Relaxed structures from a DFT study of interstitial H in amorphous InGaZnO4

They can include metastable forms and reference structures, such as a clean host or a free molecule. Learned potentials proposed many of the starting structures, and made any amorphous part.

A periodic cell (24 Ga, 24 In, 96 O and 24 Zn atoms), relaxed in r2SCAN:
168
Lattice="12.8387 0 0 0 12.8387 0 0 0 12.8387" pbc="T T T"
O 2.436 6.121 0.164
O 12.562 9.38 0.227
In 6.606 12.186 0.158
In 12.633 12.645 0.241
O 6.809 3.915 0.537
O 9.833 6.712 0.539
O 6.977 9.985 0.452
Zn 3.028 10.624 0.492
O 5.537 1.069 0.645
Zn 11.424 2.839 0.626
In 0.785 7.684 0.736
In 8.431 8.328 0.698
O 9.831 9.883 0.74
In 1.655 2.404 0.813
Ga 5.355 2.849 0.764
O 2.74 8.592 0.997
O 5.005 6.23 1.17
Zn 9.309 11.762 1.243
O 4.714 11.294 1.324
O 1.455 11.641 1.332
Zn 8.534 3.492 1.479
O 12.663 1.627 1.599
Ga 3.453 5.265 1.58
O 11.196 12.037 1.713
Zn 11.598 10.098 1.779
Zn 4.453 0.205 2.06
O 2.014 4.034 2.11
O 10.506 4.089 2.091
Zn 10.85 6.05 2.052
O 7.512 12.052 2.182
O 12.746 6.648 2.336
O 2.704 1.152 2.361
O 4.726 3.649 2.439
In 6.167 10.148 2.475
O 7.612 8.458 2.669
O 7.641 5.495 2.848
Zn 6.099 6.884 2.757
Ga 3.082 8.164 2.839
O 7.643 2.361 2.864
Ga 1.819 12.362 2.981
Zn 11.797 0.55 3.079
O 2.888 6.301 3.107
O 4.853 8.552 3.198
Ga 7.205 0.64 3.388
In 3.164 2.761 3.5
O 1.618 8.98 3.533
In 6.476 3.941 3.619
In 0.902 5.221 3.619
Zn 9.337 8.649 3.62
O 11.266 9.412 3.592
O 5.343 0.878 3.66
O 10.132 6.892 3.672
O 10.368 1.536 3.834
Ga 10.679 3.313 3.756
Zn 12.708 8.097 3.834
O 3.148 11.654 4.034
O 0.456 12.767 4.108
Ga 8.789 5.851 4.245
O 12.381 3.776 4.345
O 5.467 5.772 4.402
O 6.015 10.697 4.605
O 9.313 4.14 4.752
O 2.566 4.171 4.813
Zn 2.118 10.221 4.925
O 8.02 12.683 4.879
Ga 3.686 5.685 4.982
O 0.218 6.654 5.045
Zn 4.736 12.346 4.977
Zn 4.996 8.941 5.18
O 8.897 9.662 5.286
Zn 9.709 0.733 5.496
O 3.481 7.386 5.58
In 11.035 10.137 5.595
Ga 7.59 11.031 5.552
O 6.709 3.621 5.689
O 10.934 12.156 5.831
O 8.2 6.474 5.895
O 0.465 10.306 5.997
Ga 8.53 3.332 6.25
In 0.14 12.433 6.211
O 3.618 9.96 6.265
In 12.461 3.321 6.383
O 5.343 0.686 6.473
In 6.173 6.047 6.499
O 10.542 2.668 6.556
O 6.159 8.202 6.571
In 4.906 2.809 6.659
O 4.332 4.869 6.718
Zn 8.118 8.482 6.718
Ga 0.012 6.421 6.803
O 0.426 1.543 6.896
O 8.426 1.549 6.947
O 2.328 12.557 6.908
O 0.883 4.776 7.085
O 11.335 8.993 7.279
Zn 9.401 6.001 7.442
In 2.968 8.15 7.394
O 7.407 10.622 7.386
Ga 6.807 0.959 7.6
O 11.309 5.766 7.635
Ga 3.163 11.143 7.63
O 3.097 2.582 7.696
O 0.899 7.733 7.747
Ga 1.936 1.219 7.88
O 8.605 4.277 7.861
Ga 0.173 9.747 7.904
Zn 5.87 9.576 8.134
In 2.565 4.503 8.247
O 6.072 2.528 8.321
O 8.962 7.688 8.329
O 12.474 11.533 8.269
In 9.956 2.26 8.498
O 2.045 9.9 8.494
O 6.237 6.015 8.674
O 3.022 6.407 8.776
O 4.457 8.516 8.911
O 4.474 11.222 8.892
Zn 10.522 8.783 9.039
O 7.089 0.105 9.163
O 11.869 3.178 9.201
Ga 11.74 5.011 9.279
In 7.008 3.992 9.406
Ga 4.716 6.748 9.43
O 10.262 0.487 9.534
In 7.947 11.132 9.524
O 1.338 0.793 9.561
Ga 11.325 11.846 9.622
O 0.53 5.76 9.729
Ga 0.943 7.564 9.676
O 12.541 8.965 9.766
O 9.915 10.577 9.811
O 7.031 9.218 9.916
Zn 5.321 12.656 9.941
O 8.716 2.729 10.132
In 8.051 7.352 10.18
Zn 3.457 9.858 10.157
O 2.336 3.686 10.292
O 3.987 1.027 10.64
O 10.543 5.424 10.592
In 0.148 2.143 10.685
O 5.43 3.869 10.835
Ga 2.426 0.064 10.909
O 7.781 5.378 10.87
Ga 3.911 2.893 10.971
O 9.977 8.175 10.996
O 1.989 8.193 11.074
O 6.251 11.369 11.124
O 4.563 6.536 11.224
Zn 0.641 9.975 11.316
O 12.02 11.397 11.345
In 9.487 1.229 11.438
Zn 9.248 4.218 11.386
O 2.36 11.122 11.361
In 1.291 5.118 11.592
Ga 6.196 9.458 11.658
Ga 10.849 6.774 11.841
O 4.385 9.274 11.843
Zn 10.662 9.934 11.792
O 11.531 1.273 11.913
O 7.046 7.64 12.096
O 1.434 0.948 12.167
O 12.607 6.538 12.196
Ga 3.478 7.667 12.239
In 6.125 5.566 12.262
O 0.264 3.51 12.352
O 8.614 12.549 12.43
O 9.572 2.945 12.764
O 3.629 3.162 12.836
